Relaxed structures from a DFT study of XeF2 adsorbed on TiN(111), with a full layer of O in the places of the next N

They can include metastable forms and reference structures, such as a clean host or a free molecule. Learned potentials proposed many of the starting structures, and made any amorphous part.

A slab (F2N36O24Ti48Xe), relaxed in r2SCAN+rVV10 with the first 48 atoms held:
111
Lattice="10.3475 0 0 -5.1737 8.9612 0 0 0 30" pbc="T T F"
O 1.725 0 5
O 6.898 0 5
O -0.862 1.494 5
O 4.311 1.494 5
O 1.725 2.987 5
O 6.898 2.987 5
O -0.862 4.481 5
O 4.311 4.481 5
O -3.449 5.974 5
O 1.725 5.974 5
O -0.862 7.468 5
O 4.311 7.468 5
Ti 3.449 0 5.95
Ti 8.623 0 5.95
Ti 0.862 1.494 5.95
Ti 6.036 1.494 5.95
Ti -1.725 2.987 5.95
Ti 3.449 2.987 5.95
Ti 0.862 4.481 5.95
Ti 6.036 4.481 5.95
Ti -1.725 5.974 5.95
Ti 3.449 5.974 5.95
Ti -4.311 7.468 5.95
Ti 0.862 7.468 5.95
N 0 0 7.17
N 5.174 0 7.17
N 2.587 1.494 7.17
N 7.761 1.494 7.17
N 0 2.987 7.17
N 5.174 2.987 7.17
N -2.587 4.481 7.17
N 2.587 4.481 7.17
N 0 5.974 7.17
N 5.174 5.974 7.17
N -2.587 7.468 7.17
N 2.587 7.468 7.17
Ti 1.725 0 8.389
Ti 6.898 0 8.389
Ti -0.862 1.494 8.389
Ti 4.311 1.494 8.389
Ti 1.725 2.987 8.389
Ti 6.898 2.987 8.389
Ti -0.862 4.481 8.389
Ti 4.311 4.481 8.389
Ti -3.449 5.974 8.389
Ti 1.725 5.974 8.389
Ti -0.862 7.468 8.389
Ti 4.311 7.468 8.389
N 3.45 0.001 9.611
N 8.624 0.002 9.609
N 0.863 1.495 9.607
N 6.037 1.494 9.607
N -1.724 2.989 9.611
N 3.45 2.988 9.61
N 0.863 4.482 9.611
N 6.037 4.482 9.61
N -1.724 5.976 9.608
N 3.448 5.976 9.606
N -4.311 7.47 9.61
N 0.863 7.469 9.611
Ti 0.003 0.007 10.819
Ti 5.177 0.007 10.819
Ti 2.583 1.496 10.821
Ti 7.757 1.497 10.821
Ti 0.004 2.986 10.818
Ti 5.178 2.985 10.818
Ti -2.584 4.488 10.822
Ti 2.593 4.486 10.82
Ti -0.005 5.977 10.821
Ti 5.168 5.977 10.812
Ti -2.583 7.465 10.82
Ti 2.592 7.467 10.819
N 1.726 0.006 12.055
N 6.899 0.004 12.059
N -0.859 1.496 12.059
N 4.315 1.496 12.059
N 1.725 2.988 12.059
N 6.9 2.986 12.056
N -0.864 4.488 12.063
N 4.309 4.486 12.056
N -3.44 5.976 12.056
N 1.729 5.976 12.058
N -0.864 7.465 12.064
N 4.309 7.468 12.057
Ti 3.457 0.012 13.291
Ti 8.632 0.015 13.299
Ti 0.869 1.504 13.316
Ti 6.043 1.509 13.315
Ti -1.718 2.999 13.292
Ti 3.457 2.994 13.298
Ti 0.873 4.485 13.296
Ti 6.038 4.489 13.271
Ti 3.459 5.986 13.325
Ti -4.311 7.481 13.272
Ti 0.872 7.487 13.297
Ti -1.711 5.987 13.357
O 0.002 0.001 14.229
O 5.176 0.004 14.227
O 2.585 1.494 14.229
O 7.759 1.495 14.23
O 0.002 2.987 14.227
O 5.175 2.989 14.229
O 2.591 4.485 14.226
O 7.754 4.485 14.229
O 0.01 5.975 14.218
O 5.175 5.975 14.227
O -2.595 7.467 14.229
O 2.59 7.467 14.227
F -1.6 5.982 16.633
Xe 6.828 5.985 17.198
F 4.914 5.988 17.749

A slab (F2N36O24Ti48Xe), relaxed in r2SCAN+rVV10 with the first 48 atoms held:
111
Lattice="10.3475 0 0 -5.1737 8.9612 0 0 0 30" pbc="T T F"
O 1.725 0 5
O 6.898 0 5
O -0.862 1.494 5
O 4.311 1.494 5
O 1.725 2.987 5
O 6.898 2.987 5
O -0.862 4.481 5
O 4.311 4.481 5
O -3.449 5.974 5
O 1.725 5.974 5
O -0.862 7.468 5
O 4.311 7.468 5
Ti 3.449 0 5.95
Ti 8.623 0 5.95
Ti 0.862 1.494 5.95
Ti 6.036 1.494 5.95
Ti -1.725 2.987 5.95
Ti 3.449 2.987 5.95
Ti 0.862 4.481 5.95
Ti 6.036 4.481 5.95
Ti -1.725 5.974 5.95
Ti 3.449 5.974 5.95
Ti -4.311 7.468 5.95
Ti 0.862 7.468 5.95
N 0 0 7.17
N 5.174 0 7.17
N 2.587 1.494 7.17
N 7.761 1.494 7.17
N 0 2.987 7.17
N 5.174 2.987 7.17
N -2.587 4.481 7.17
N 2.587 4.481 7.17
N 0 5.974 7.17
N 5.174 5.974 7.17
N -2.587 7.468 7.17
N 2.587 7.468 7.17
Ti 1.725 0 8.389
Ti 6.898 0 8.389
Ti -0.862 1.494 8.389
Ti 4.311 1.494 8.389
Ti 1.725 2.987 8.389
Ti 6.898 2.987 8.389
Ti -0.862 4.481 8.389
Ti 4.311 4.481 8.389
Ti -3.449 5.974 8.389
Ti 1.725 5.974 8.389
Ti -0.862 7.468 8.389
Ti 4.311 7.468 8.389
N 3.45 0.002 9.608
N 8.624 0.001 9.609
N 0.863 1.496 9.611
N 6.037 1.494 9.611
N -1.724 2.988 9.608
N 3.451 2.989 9.61
N 0.863 4.482 9.608
N 6.036 4.482 9.609
N -1.725 5.976 9.609
N 3.451 5.976 9.612
N -4.311 7.469 9.609
N 0.863 7.469 9.608
Ti 0.001 0.002 10.82
Ti 5.173 -0.001 10.822
Ti 2.591 1.496 10.819
Ti 7.766 1.495 10.818
Ti -0.001 2.993 10.822
Ti 5.175 2.991 10.82
Ti -2.587 4.48 10.818
Ti 2.586 4.48 10.816
Ti 0.004 5.977 10.818
Ti 5.18 5.976 10.823
Ti -2.587 7.473 10.819
Ti 2.586 7.473 10.817
N 1.725 0 12.061
N 6.901 0.001 12.059
N -0.862 1.495 12.059
N 4.312 1.497 12.059
N 1.727 2.99 12.059
N 6.898 2.992 12.06
N -0.857 4.479 12.054
N 4.314 4.482 12.06
N 1.726 5.976 12.059
N 6.893 5.976 12.06
N -0.857 7.474 12.054
N 4.313 7.471 12.06
Ti 3.455 0.013 13.301
Ti 8.629 0.013 13.306
Ti 0.87 1.505 13.294
Ti 6.044 1.505 13.293
Ti -1.716 2.996 13.299
Ti 3.455 2.998 13.307
Ti 0.865 4.494 13.311
Ti 6.05 4.494 13.327
Ti -1.718 5.985 13.254
Ti 3.452 5.987 13.3
Ti -4.297 7.479 13.324
Ti 0.866 7.479 13.311
O 0 -0.001 14.229
O 2.589 1.496 14.228
O 7.763 1.495 14.228
O 0 2.992 14.231
O 5.174 2.99 14.228
O -2.582 4.478 14.228
O 2.587 4.481 14.225
O 0.001 5.976 14.227
O 5.168 5.975 14.22
O -2.582 7.471 14.229
O 2.586 7.47 14.225
O 0 8.959 14.231
F 6.73 5.912 16.778
Xe -1.662 5.898 17.192
F 0.292 5.883 17.587

A slab (F2N36O24Ti48Xe), relaxed in r2SCAN+rVV10 with the first 48 atoms held:
111
Lattice="10.3475 0 0 -5.1737 8.9612 0 0 0 30" pbc="T T F"
O 1.725 0 5
O 6.898 0 5
O -0.862 1.494 5
O 4.311 1.494 5
O 1.725 2.987 5
O 6.898 2.987 5
O -0.862 4.481 5
O 4.311 4.481 5
O -3.449 5.974 5
O 1.725 5.974 5
O -0.862 7.468 5
O 4.311 7.468 5
Ti 3.449 0 5.95
Ti 8.623 0 5.95
Ti 0.862 1.494 5.95
Ti 6.036 1.494 5.95
Ti -1.725 2.987 5.95
Ti 3.449 2.987 5.95
Ti 0.862 4.481 5.95
Ti 6.036 4.481 5.95
Ti -1.725 5.974 5.95
Ti 3.449 5.974 5.95
Ti -4.311 7.468 5.95
Ti 0.862 7.468 5.95
N 0 0 7.17
N 5.174 0 7.17
N 2.587 1.494 7.17
N 7.761 1.494 7.17
N 0 2.987 7.17
N 5.174 2.987 7.17
N -2.587 4.481 7.17
N 2.587 4.481 7.17
N 0 5.974 7.17
N 5.174 5.974 7.17
N -2.587 7.468 7.17
N 2.587 7.468 7.17
Ti 1.725 0 8.389
Ti 6.898 0 8.389
Ti -0.862 1.494 8.389
Ti 4.311 1.494 8.389
Ti 1.725 2.987 8.389
Ti 6.898 2.987 8.389
Ti -0.862 4.481 8.389
Ti 4.311 4.481 8.389
Ti -3.449 5.974 8.389
Ti 1.725 5.974 8.389
Ti -0.862 7.468 8.389
Ti 4.311 7.468 8.389
N 3.45 0.003 9.608
N 8.622 0.002 9.606
N 0.863 1.496 9.612
N 6.036 1.495 9.612
N -1.724 2.988 9.609
N 3.45 2.988 9.612
N 0.864 4.481 9.605
N 6.037 4.482 9.605
N -1.724 5.976 9.61
N 3.45 5.976 9.609
N -4.311 7.469 9.61
N 0.863 7.469 9.61
Ti 5.169 0.002 10.821
Ti 10.341 0.003 10.814
Ti 2.591 1.491 10.822
Ti 7.766 1.492 10.82
Ti 0.002 2.996 10.824
Ti 5.178 2.997 10.817
Ti 2.583 4.484 10.821
Ti 7.756 4.482 10.82
Ti 0.006 5.971 10.814
Ti 5.178 5.972 10.82
Ti -2.582 7.477 10.818
Ti 2.592 7.474 10.822
N 1.734 0.004 12.061
N 6.902 0.003 12.057
N -0.862 1.494 12.059
N 4.309 1.489 12.066
N 1.726 2.991 12.059
N 6.899 2.992 12.059
N -0.857 4.48 12.056
N 4.315 4.482 12.059
N 1.724 5.975 12.058
N 6.896 5.973 12.052
N -0.864 7.479 12.059
N 4.31 7.473 12.056
Ti 8.63 0.013 13.319
Ti 0.86 1.507 13.29
Ti 6.046 1.511 13.29
Ti -1.719 3.002 13.299
Ti 3.458 3.006 13.292
Ti 0.869 4.495 13.318
Ti 6.044 4.494 13.323
Ti -1.714 5.977 13.259
Ti 3.457 5.986 13.292
Ti -4.312 7.479 13.276
Ti 0.875 7.47 13.287
Ti 3.456 0.012 13.383
O 2.587 1.495 14.226
O 7.763 1.493 14.228
O 0.001 2.992 14.229
O 5.176 2.992 14.226
O -2.589 4.487 14.232
O 2.585 4.483 14.23
O -0.002 5.978 14.23
O 5.178 5.976 14.23
O -2.589 7.465 14.218
O 2.589 7.472 14.229
O 0.003 8.96 14.223
O 5.173 8.96 14.226
F -1.738 8.718 16.641
Xe -2.071 6.878 17.359
F -2.401 5.054 18.087

A slab (F2N36O24Ti48Xe), relaxed in r2SCAN+rVV10 with the first 48 atoms held:
111
Lattice="10.3475 0 0 -5.1737 8.9612 0 0 0 30" pbc="T T F"
O 1.725 0 5
O 6.898 0 5
O -0.862 1.494 5
O 4.311 1.494 5
O 1.725 2.987 5
O 6.898 2.987 5
O -0.862 4.481 5
O 4.311 4.481 5
O -3.449 5.974 5
O 1.725 5.974 5
O -0.862 7.468 5
O 4.311 7.468 5
Ti 3.449 0 5.95
Ti 8.623 0 5.95
Ti 0.862 1.494 5.95
Ti 6.036 1.494 5.95
Ti -1.725 2.987 5.95
Ti 3.449 2.987 5.95
Ti 0.862 4.481 5.95
Ti 6.036 4.481 5.95
Ti -1.725 5.974 5.95
Ti 3.449 5.974 5.95
Ti -4.311 7.468 5.95
Ti 0.862 7.468 5.95
N 0 0 7.17
N 5.174 0 7.17
N 2.587 1.494 7.17
N 7.761 1.494 7.17
N 0 2.987 7.17
N 5.174 2.987 7.17
N -2.587 4.481 7.17
N 2.587 4.481 7.17
N 0 5.974 7.17
N 5.174 5.974 7.17
N -2.587 7.468 7.17
N 2.587 7.468 7.17
Ti 1.725 0 8.389
Ti 6.898 0 8.389
Ti -0.862 1.494 8.389
Ti 4.311 1.494 8.389
Ti 1.725 2.987 8.389
Ti 6.898 2.987 8.389
Ti -0.862 4.481 8.389
Ti 4.311 4.481 8.389
Ti -3.449 5.974 8.389
Ti 1.725 5.974 8.389
Ti -0.862 7.468 8.389
Ti 4.311 7.468 8.389
N 3.453 0.021 9.606
N 0.864 1.496 9.611
N 6.02 1.502 9.607
N -1.721 2.993 9.614
N 3.451 2.985 9.615
N 0.847 4.474 9.607
N 6.037 4.482 9.611
N -1.722 5.957 9.607
N 3.465 5.988 9.606
N 0.864 7.471 9.617
N 6.033 7.468 9.615
N 3.464 8.952 9.607
Ti 7.75 1.475 10.736
Ti 2.576 4.509 10.736
Ti -2.557 7.473 10.736
Ti 5.163 0.025 10.831
Ti -0.009 5.958 10.829
Ti 2.614 7.471 10.831
Ti 0.024 0.027 10.88
Ti 2.559 1.506 10.876
Ti 0.013 2.961 10.878
Ti 5.185 3.021 10.881
Ti 7.731 4.479 10.878
Ti 5.198 5.956 10.875
N 9.419 1.489 12.006
N 6.927 2.928 12.007
N 1.752 3.051 12.007
N 4.245 4.491 12.005
N -3.407 6.03 12.006
N -3.406 8.909 12.005
N 6.898 0 12.053
N 4.311 1.502 12.063
N -0.864 4.478 12.063
N 1.725 5.977 12.051
N -0.86 7.47 12.052
N 4.319 7.472 12.062
Ti 3.429 3.028 13.19
Ti 8.605 2.956 13.19
Ti -4.266 7.47 13.19
Ti 3.395 0.014 13.254
Ti 8.662 0.053 13.255
Ti 6.062 1.554 13.256
Ti 0.889 4.437 13.255
Ti 3.488 5.934 13.253
Ti -1.776 5.975 13.255
Ti 0.866 7.476 13.459
O 7.764 1.497 14.231
O 2.591 4.481 14.23
O 0.007 5.987 14.197
O -2.59 7.47 14.229
O 2.575 7.467 14.196
O 0.005 8.951 14.2
O 0.004 0.005 14.328
O 2.588 1.497 14.334
O 0.002 2.991 14.334
O 5.175 2.99 14.332
O -2.584 4.484 14.334
O 5.177 5.975 14.33
Ti 0.864 1.499 14.961
Ti 6.04 4.484 14.961
F 0.862 1.496 16.715
F 6.039 4.483 16.715
Xe 3.932 7.471 17.518

A slab (F2N36O24Ti48Xe), relaxed in r2SCAN+rVV10 with the first 48 atoms held:
111
Lattice="10.3475 0 0 -5.1737 8.9612 0 0 0 30" pbc="T T F"
O 1.725 0 5
O 6.898 0 5
O -0.862 1.494 5
O 4.311 1.494 5
O 1.725 2.987 5
O 6.898 2.987 5
O -0.862 4.481 5
O 4.311 4.481 5
O -3.449 5.974 5
O 1.725 5.974 5
O -0.862 7.468 5
O 4.311 7.468 5
Ti 3.449 0 5.95
Ti 8.623 0 5.95
Ti 0.862 1.494 5.95
Ti 6.036 1.494 5.95
Ti -1.725 2.987 5.95
Ti 3.449 2.987 5.95
Ti 0.862 4.481 5.95
Ti 6.036 4.481 5.95
Ti -1.725 5.974 5.95
Ti 3.449 5.974 5.95
Ti -4.311 7.468 5.95
Ti 0.862 7.468 5.95
N 0 0 7.17
N 5.174 0 7.17
N 2.587 1.494 7.17
N 7.761 1.494 7.17
N 0 2.987 7.17
N 5.174 2.987 7.17
N -2.587 4.481 7.17
N 2.587 4.481 7.17
N 0 5.974 7.17
N 5.174 5.974 7.17
N -2.587 7.468 7.17
N 2.587 7.468 7.17
Ti 1.725 0 8.389
Ti 6.898 0 8.389
Ti -0.862 1.494 8.389
Ti 4.311 1.494 8.389
Ti 1.725 2.987 8.389
Ti 6.898 2.987 8.389
Ti -0.862 4.481 8.389
Ti 4.311 4.481 8.389
Ti -3.449 5.974 8.389
Ti 1.725 5.974 8.389
Ti -0.862 7.468 8.389
Ti 4.311 7.468 8.389
N 3.446 0 9.615
N 8.625 0.004 9.617
N 0.877 1.484 9.607
N 6.04 1.515 9.606
N 3.45 2.989 9.611
N 8.607 2.995 9.607
N 0.866 4.487 9.614
N 6.037 4.478 9.615
N -1.723 5.976 9.612
N 3.434 5.967 9.607
N -4.296 7.482 9.606
N 0.864 7.451 9.607
Ti 5.204 0.005 10.735
Ti -0.011 2.969 10.736
Ti 5.163 6.003 10.736
Ti 0.027 0.003 10.831
Ti 7.75 1.519 10.831
Ti 2.578 7.452 10.83
Ti 2.61 1.521 10.88
Ti 5.146 3 10.876
Ti -2.575 4.514 10.881
Ti 2.6 4.454 10.878
Ti -0.029 5.972 10.877
Ti -2.564 7.449 10.875
N 4.354 1.442 12.004
N 1.659 2.982 12.007
N -0.833 4.421 12.007
N 4.339 4.545 12.007
N 6.831 5.985 12.005
N -0.821 7.523 12.005
N 1.731 0.004 12.062
N 6.901 0.002 12.051
N -0.862 1.493 12.054
N 6.898 2.996 12.063
N 1.723 5.971 12.063
N 4.312 7.471 12.053
Ti 3.493 0.002 13.188
Ti 0.845 4.45 13.19
Ti 6.016 4.521 13.191
Ti 0.901 1.546 13.255
Ti 5.982 1.508 13.252
Ti -1.698 3.047 13.256
Ti 3.476 5.929 13.255
Ti -4.273 7.428 13.254
Ti 0.811 7.469 13.254
Ti 8.628 0.008 13.461
O 5.169 0.001 14.222
O 10.336 0 14.2
O 7.766 1.485 14.198
O 0.003 2.992 14.231
O 5.177 5.974 14.23
O 2.593 7.481 14.198
O 2.589 1.496 14.332
O 5.176 2.989 14.335
O -2.584 4.485 14.333
O 2.59 4.482 14.333
O 0.003 5.978 14.334
O -2.585 7.471 14.333
Ti 3.451 2.99 14.963
Ti -1.72 5.979 14.962
F 3.445 2.993 16.718
F -1.718 5.981 16.716
Xe 6.292 0.58 17.472

A slab (F2N36O24Ti48Xe), relaxed in rev-vdW-DF2 with the first 48 atoms held:
111
Lattice="10.362 0 0 -5.181 8.9737 0 0 0 30.042" pbc="T T F"
O 1.727 0 5.007
O 6.908 0 5.007
O -0.863 1.496 5.007
O 4.317 1.496 5.007
O 1.727 2.991 5.007
O 6.908 2.991 5.007
O -0.863 4.487 5.007
O 4.317 4.487 5.007
O -3.454 5.982 5.007
O 1.727 5.982 5.007
O -0.863 7.479 5.007
O 4.317 7.479 5.007
Ti 3.454 0 5.958
Ti 8.635 0 5.958
Ti 0.863 1.496 5.958
Ti 6.045 1.496 5.958
Ti -1.727 2.991 5.958
Ti 3.454 2.991 5.958
Ti 0.863 4.487 5.958
Ti 6.045 4.487 5.958
Ti -1.727 5.982 5.958
Ti 3.454 5.982 5.958
Ti -4.317 7.479 5.958
Ti 0.863 7.479 5.958
N 0 0 7.18
N 5.181 0 7.18
N 2.591 1.496 7.18
N 7.772 1.496 7.18
N 0 2.991 7.18
N 5.181 2.991 7.18
N -2.591 4.487 7.18
N 2.591 4.487 7.18
N 0 5.982 7.18
N 5.181 5.982 7.18
N -2.591 7.479 7.18
N 2.591 7.479 7.18
Ti 1.727 0 8.401
Ti 6.908 0 8.401
Ti -0.863 1.496 8.401
Ti 4.317 1.496 8.401
Ti 1.727 2.991 8.401
Ti 6.908 2.991 8.401
Ti -0.863 4.487 8.401
Ti 4.317 4.487 8.401
Ti -3.454 5.982 8.401
Ti 1.727 5.982 8.401
Ti -0.863 7.479 8.401
Ti 4.317 7.479 8.401
N 3.455 0.001 9.623
N 8.636 0.002 9.622
N 0.864 1.498 9.621
N 6.045 1.497 9.621
N -1.726 2.993 9.622
N 3.455 2.992 9.622
N 0.865 4.489 9.624
N 6.045 4.488 9.622
N -1.726 5.984 9.621
N 3.454 5.984 9.621
N -4.317 7.48 9.621
N 0.865 7.479 9.623
Ti 0.003 0.005 10.834
Ti 5.183 0.005 10.834
Ti 2.59 1.498 10.836
Ti 7.771 1.499 10.836
Ti 0.002 2.992 10.834
Ti 5.183 2.992 10.833
Ti -2.588 4.492 10.835
Ti 2.595 4.491 10.835
Ti -0.002 5.986 10.835
Ti 5.18 5.986 10.831
Ti -2.588 7.479 10.835
Ti 2.595 7.48 10.835
N 1.729 0.005 12.07
N 6.909 0.002 12.074
N -0.862 1.498 12.073
N 4.319 1.498 12.073
N 1.728 2.994 12.074
N 6.91 2.991 12.07
N -0.863 4.491 12.076
N 4.315 4.491 12.071
N -3.447 5.985 12.069
N 1.73 5.985 12.074
N -0.863 7.479 12.076
N 4.315 7.479 12.072
Ti 3.459 0.009 13.315
Ti 8.643 0.013 13.318
Ti 0.869 1.504 13.325
Ti 6.05 1.509 13.325
Ti -1.722 3.004 13.316
Ti 3.462 2.999 13.319
Ti 0.871 4.494 13.321
Ti 6.047 4.495 13.291
Ti -1.719 5.994 13.342
Ti 3.465 5.993 13.336
Ti -4.315 7.49 13.294
Ti 0.871 7.493 13.321
O 0.006 5.984 14.246
O 0.002 0.001 14.255
O 5.182 0.003 14.254
O 2.59 1.496 14.255
O 7.771 1.498 14.256
O 0.001 2.992 14.253
O 5.183 2.994 14.255
O 2.592 4.489 14.253
O 7.766 4.49 14.255
O 5.185 5.984 14.253
O -2.596 7.478 14.256
O 2.592 7.479 14.253
F -1.607 5.971 16.894
Xe 6.774 5.948 17.301
F 4.796 5.925 17.695

A slab (F2N36O24Ti48Xe), relaxed in vdW-DF2 with the first 48 atoms held:
111
Lattice="10.6041 0 0 -5.3021 9.1834 0 0 0 30.744" pbc="T T F"
O 1.768 0 5.124
O 7.069 0 5.124
O -0.883 1.531 5.124
O 4.418 1.531 5.124
O 1.768 3.061 5.124
O 7.069 3.061 5.124
O -0.883 4.592 5.124
O 4.418 4.592 5.124
O -3.535 6.122 5.124
O 1.768 6.122 5.124
O -0.883 7.653 5.124
O 4.418 7.653 5.124
Ti 3.534 0 6.098
Ti 8.837 0 6.098
Ti 0.883 1.531 6.098
Ti 6.186 1.531 6.098
Ti -1.768 3.061 6.098
Ti 3.534 3.061 6.098
Ti 0.883 4.592 6.098
Ti 6.186 4.592 6.098
Ti -1.768 6.122 6.098
Ti 3.534 6.122 6.098
Ti -4.418 7.653 6.098
Ti 0.883 7.653 6.098
N 0 0 7.348
N 5.302 0 7.348
N 2.651 1.531 7.348
N 7.953 1.531 7.348
N 0 3.061 7.348
N 5.302 3.061 7.348
N -2.651 4.592 7.348
N 2.651 4.592 7.348
N 0 6.122 7.348
N 5.302 6.122 7.348
N -2.651 7.653 7.348
N 2.651 7.653 7.348
Ti 1.768 0 8.597
Ti 7.069 0 8.597
Ti -0.883 1.531 8.597
Ti 4.418 1.531 8.597
Ti 1.768 3.061 8.597
Ti 7.069 3.061 8.597
Ti -0.883 4.592 8.597
Ti 4.418 4.592 8.597
Ti -3.535 6.122 8.597
Ti 1.768 6.122 8.597
Ti -0.883 7.653 8.597
Ti 4.418 7.653 8.597
N 0.896 1.532 9.819
N 6.198 1.532 9.819
N 0.882 4.594 9.846
N 6.184 4.595 9.845
N -1.781 6.123 9.826
N 3.521 6.124 9.826
N 0.883 7.651 9.846
N 6.185 7.652 9.846
N -1.767 3.063 9.851
N 3.534 3.064 9.851
N -1.768 9.181 9.851
N 3.534 9.181 9.851
Ti 0.051 0.037 11.066
Ti 5.353 0.037 11.066
Ti 2.635 1.529 11.09
Ti 7.938 1.529 11.09
Ti 0.048 3.028 11.063
Ti 5.35 3.028 11.062
Ti -0.101 6.123 11.116
Ti 5.201 6.124 11.115
Ti -2.637 4.663 11.155
Ti 2.664 4.663 11.155
Ti -2.64 7.584 11.152
Ti 2.662 7.585 11.152
N -0.866 1.532 12.344
N 4.435 1.531 12.342
N -0.855 4.535 12.29
N 4.447 4.535 12.289
N 1.69 6.124 12.3
N 6.991 6.124 12.3
N -0.855 7.712 12.291
N 4.447 7.712 12.291
N 1.765 3.065 12.354
N 7.068 3.065 12.354
N -3.537 9.182 12.353
N 1.765 9.182 12.354
Ti 0.858 4.645 13.506
Ti 6.16 4.645 13.505
Ti 0.863 7.608 13.507
Ti 6.164 7.608 13.507
Ti -1.764 3.133 13.558
Ti 3.539 3.132 13.557
Ti -1.761 9.121 13.555
Ti 3.541 9.121 13.556
Ti 0.878 1.535 13.835
Ti 6.181 1.533 13.831
O 2.639 1.532 14.531
O 7.941 1.532 14.531
O -0.003 0.008 14.564
O 5.298 0.009 14.563
O -0.005 3.055 14.565
O 5.296 3.054 14.557
O -2.634 4.611 14.665
O 2.669 4.609 14.668
O -0.011 6.124 14.691
O 5.29 6.123 14.69
O -2.635 7.639 14.669
O 2.668 7.638 14.669
Ti -1.767 6.126 15.342
Ti 3.535 6.124 15.344
F -1.783 6.123 17.138
F 3.519 6.125 17.14
Xe 6.239 3.474 18.02

A slab (F2N36O24Ti48Xe), relaxed in rev-vdW-DF2 with the first 48 atoms held:
111
Lattice="10.362 0 0 -5.181 8.9737 0 0 0 30.042" pbc="T T F"
O 1.727 0 5.007
O 6.908 0 5.007
O -0.863 1.496 5.007
O 4.317 1.496 5.007
O 1.727 2.991 5.007
O 6.908 2.991 5.007
O -0.863 4.487 5.007
O 4.317 4.487 5.007
O -3.454 5.982 5.007
O 1.727 5.982 5.007
O -0.863 7.479 5.007
O 4.317 7.479 5.007
Ti 3.454 0 5.958
Ti 8.635 0 5.958
Ti 0.863 1.496 5.958
Ti 6.045 1.496 5.958
Ti -1.727 2.991 5.958
Ti 3.454 2.991 5.958
Ti 0.863 4.487 5.958
Ti 6.045 4.487 5.958
Ti -1.727 5.982 5.958
Ti 3.454 5.982 5.958
Ti -4.317 7.479 5.958
Ti 0.863 7.479 5.958
N 0 0 7.18
N 5.181 0 7.18
N 2.591 1.496 7.18
N 7.772 1.496 7.18
N 0 2.991 7.18
N 5.181 2.991 7.18
N -2.591 4.487 7.18
N 2.591 4.487 7.18
N 0 5.982 7.18
N 5.181 5.982 7.18
N -2.591 7.479 7.18
N 2.591 7.479 7.18
Ti 1.727 0 8.401
Ti 6.908 0 8.401
Ti -0.863 1.496 8.401
Ti 4.317 1.496 8.401
Ti 1.727 2.991 8.401
Ti 6.908 2.991 8.401
Ti -0.863 4.487 8.401
Ti 4.317 4.487 8.401
Ti -3.454 5.982 8.401
Ti 1.727 5.982 8.401
Ti -0.863 7.479 8.401
Ti 4.317 7.479 8.401
N 3.458 0.021 9.618
N 0.865 1.498 9.624
N 6.029 1.504 9.619
N -1.724 2.997 9.626
N 3.456 2.989 9.627
N 0.848 4.48 9.62
N 6.046 4.489 9.624
N -1.725 5.966 9.62
N 3.47 5.997 9.618
N 0.865 7.481 9.63
N 6.042 7.478 9.627
N 3.469 8.965 9.619
Ti 5.171 0.024 10.846
Ti 7.76 1.477 10.753
Ti 2.579 4.516 10.753
Ti -0.009 5.968 10.844
Ti -2.56 7.483 10.753
Ti 2.616 7.481 10.845
Ti 0.022 0.026 10.891
Ti 2.564 1.507 10.887
Ti 0.013 2.967 10.889
Ti 5.192 3.023 10.891
Ti 7.744 4.486 10.889
Ti 5.204 5.965 10.887
N 9.438 1.493 12.024
N 6.935 2.937 12.025
N 1.753 3.05 12.025
N 4.256 4.496 12.023
N -3.416 6.035 12.024
N -3.415 8.925 12.023
N 6.907 0 12.07
N 4.317 1.504 12.077
N -0.865 4.484 12.077
N 1.727 5.986 12.068
N -0.861 7.48 12.069
N 4.325 7.482 12.076
Ti 3.433 3.032 13.207
Ti 8.617 2.96 13.207
Ti -4.273 7.481 13.207
Ti 3.399 0.013 13.271
Ti 8.673 0.053 13.271
Ti 6.071 1.555 13.272
Ti 0.891 4.443 13.272
Ti 3.493 5.942 13.27
Ti -1.779 5.984 13.272
Ti 0.867 7.487 13.476
O 0.006 5.993 14.225
O 2.581 7.477 14.222
O 0.004 8.966 14.228
O 7.775 1.5 14.255
O 2.595 4.486 14.254
O -2.594 7.481 14.254
O 0.002 0.004 14.356
O 2.591 1.499 14.36
O 0.002 2.995 14.36
O 5.183 2.994 14.358
O -2.589 4.49 14.36
O 5.183 5.984 14.358
Ti 0.864 1.5 15.002
Ti 6.048 4.489 15.002
F 0.863 1.498 16.768
F 6.047 4.489 16.768
Xe 3.692 7.483 17.625
